Relaxed crystal structures

KBaFe4P4 (Cmmm), relaxed in r2SCAN:
{"group": "Cmmm", "cell": {"a": 5.498, "b": 13.123, "c": 5.317}, "sites": [["K", "2a", 0, 0, 0], ["Ba", "2c", 0.5, 0, 0.5], ["Fe", "8m", 0.25, 0.25, 0.244], ["P", "4i", 0, 0.3486, 0], ["P", "4j", 0, 0.1537, 0.5]]}
